Relaxed crystal structures

Te2Se (P63mc), relaxed in rev-vdW-DF2:
{"group": "P6_3mc", "cell": {"a": 4.095, "c": 12.38}, "sites": [["Te", "2a", 0, 0, 0], ["Te", "2b", "1/3", "2/3", 0.1541], ["Se", "2b", "1/3", "2/3", 0.7873]]}

Ga3Te2Se (Cm), relaxed in rev-vdW-DF2:
{"group": "Cm", "cell": {"a": 6.942, "b": 12.028, "c": 8.644, "beta": 105.84}, "sites": [["Ga", "2a", 0.368, 0, 0.149], ["Ga", "2a", 0.2681, 0, 0.8539], ["Ga", "4b", 0.8941, 0.1583, 0.1479], ["Ga", "4b", 0.7939, 0.1581, 0.8524], ["Se", "2a", 0.1002, 0, 0.2927], ["Se", "2a", 0.9033, 0, 0.7079], ["Te", "4b", 0.1043, 0.3336, 0.3006], ["Te", "4b", 0.8997, 0.3339, 0.7002]]}

MoTeSe (R3m), relaxed in rev-vdW-DF2:
{"group": "R3m", "cell": {"a": 3.423, "c": 20.184}, "sites": [["Mo", "3a", 0, 0, 0], ["Te", "3a", 0, 0, 0.4262], ["Se", "3a", 0, 0, 0.2533]]}

MoTeSe (P31c), relaxed in rev-vdW-DF2:
{"group": "P31c", "cell": {"a": 9.043, "c": 14.126}, "sites": [["Mo", "2a", 0, 0, 0.25], ["Mo", "6c", 0.1419, 0.4302, 0.2503], ["Mo", "6c", 0.8574, 0.5711, 0.2503], ["Te", "2b", "1/3", "2/3", 0.3838], ["Te", "6c", 0.4765, 0.0962, 0.3835], ["Te", "6c", 0.1894, 0.2393, 0.3822], ["Se", "2b", "1/3", "2/3", 0.1349], ["Se", "6c", 0.4766, 0.0964, 0.1351], ["Se", "6c", 0.1898, 0.2398, 0.1363]]}

WTeSe (P31c), relaxed in rev-vdW-DF2:
{"group": "P31c", "cell": {"a": 12.319, "c": 14.223}, "sites": [["W", "2a", 0, 0, 0.25], ["W", "6c", 0.0773, 0.3069, 0.25], ["W", "6c", 0.1549, 0.6172, 0.25], ["W", "6c", 0.3086, 0.2316, 0.25], ["W", "6c", 0.5387, 0.1542, 0.25], ["Te", "2b", "1/3", "2/3", 0.3829], ["Te", "6c", 0.4098, 0.9734, 0.3812], ["Te", "6c", 0.4876, 0.2822, 0.3827], ["Te", "6c", 0.6417, 0.898, 0.3829], ["Te", "6c", 0.8723, 0.82, 0.3822], ["Se", "2b", "1/3", "2/3", 0.1348], ["Se", "6c", 0.4098, 0.9732, 0.1366], ["Se", "6c", 0.4876, 0.2823, 0.1351], ["Se", "6c", 0.6418, 0.8981, 0.1349], ["Se", "6c", 0.8723, 0.8199, 0.1356]]}

MoTeSe (P321), relaxed in rev-vdW-DF2:
{"group": "P321", "cell": {"a": 12.323, "c": 14.198}, "sites": [["Mo", "2c", 0, 0, 0.2328], ["Mo", "6g", 0.0772, 0.3068, 0.2328], ["Mo", "6g", 0.155, 0.6172, 0.2329], ["Mo", "6g", 0.3087, 0.2315, 0.233], ["Mo", "6g", 0.5386, 0.1541, 0.2328], ["Te", "2d", "1/3", "2/3", 0.3654], ["Te", "6g", 0.4098, 0.9734, 0.3637], ["Te", "6g", 0.4877, 0.2823, 0.3651], ["Te", "6g", 0.6418, 0.8979, 0.3653], ["Te", "6g", 0.8723, 0.82, 0.3646], ["Se", "2d", "1/3", "2/3", 0.1178], ["Se", "6g", 0.4097, 0.973, 0.1199], ["Se", "6g", 0.4877, 0.2822, 0.1182], ["Se", "6g", 0.6419, 0.8982, 0.1181], ["Se", "6g", 0.8725, 0.8198, 0.1187]]}

WTeSe (C2/m), relaxed in rev-vdW-DF2:
{"group": "C2/m", "cell": {"a": 15.007, "b": 3.348, "c": 6.261, "beta": 114.91}, "sites": [["W", "4i", 0.2425, 0, 0.3155], ["Te", "4i", 0.1367, 0, 0.8174], ["Se", "4i", 0.3887, 0, 0.7187]]}

MoTeSe (P-3m1), relaxed in rev-vdW-DF2:
{"group": "P-3m1", "cell": {"a": 3.418, "c": 13.567}, "sites": [["Mo", "2d", "1/3", "2/3", 0.2347], ["Te", "2d", "1/3", "2/3", 0.6274], ["Se", "2d", "1/3", "2/3", 0.885]]}

MoTeSe (C2/m), relaxed in rev-vdW-DF2:
{"group": "C2/m", "cell": {"a": 13.714, "b": 3.312, "c": 6.291, "beta": 98.65}, "sites": [["Mo", "4i", 0.2433, 0, 0.3195], ["Te", "4i", 0.1353, 0, 0.8973], ["Se", "4i", 0.3876, 0, 0.6242]]}

MoTeSe (P21/c), relaxed in rev-vdW-DF2:
{"group": "P2_1/c", "cell": {"a": 14.555, "b": 7.11, "c": 13.843, "beta": 94.06}, "sites": [["Mo", "4e", 0.9852, 0.8066, 0.9933], ["Mo", "4e", 0.1851, 0.0052, 0.9973], ["Mo", "4e", 0.3858, 0.2066, 0.9965], ["Mo", "4e", 0.585, 0.4073, 0.9922], ["Mo", "4e", 0.7852, 0.6076, 0.9902], ["Te", "4e", 0.8564, 0.3, 0.8834], ["Te", "4e", 0.0571, 0.4993, 0.8875], ["Te", "4e", 0.2555, 0.6994, 0.889], ["Te", "4e", 0.4533, 0.8998, 0.8867], ["Te", "4e", 0.6541, 0.1002, 0.8831], ["Se", "4e", 0.9416, 0.0082, 0.1341], ["Se", "4e", 0.1421, 0.2078, 0.1379], ["Se", "4e", 0.3448, 0.4089, 0.1381], ["Se", "4e", 0.5453, 0.6094, 0.1347], ["Se", "4e", 0.7434, 0.8093, 0.1313]]}
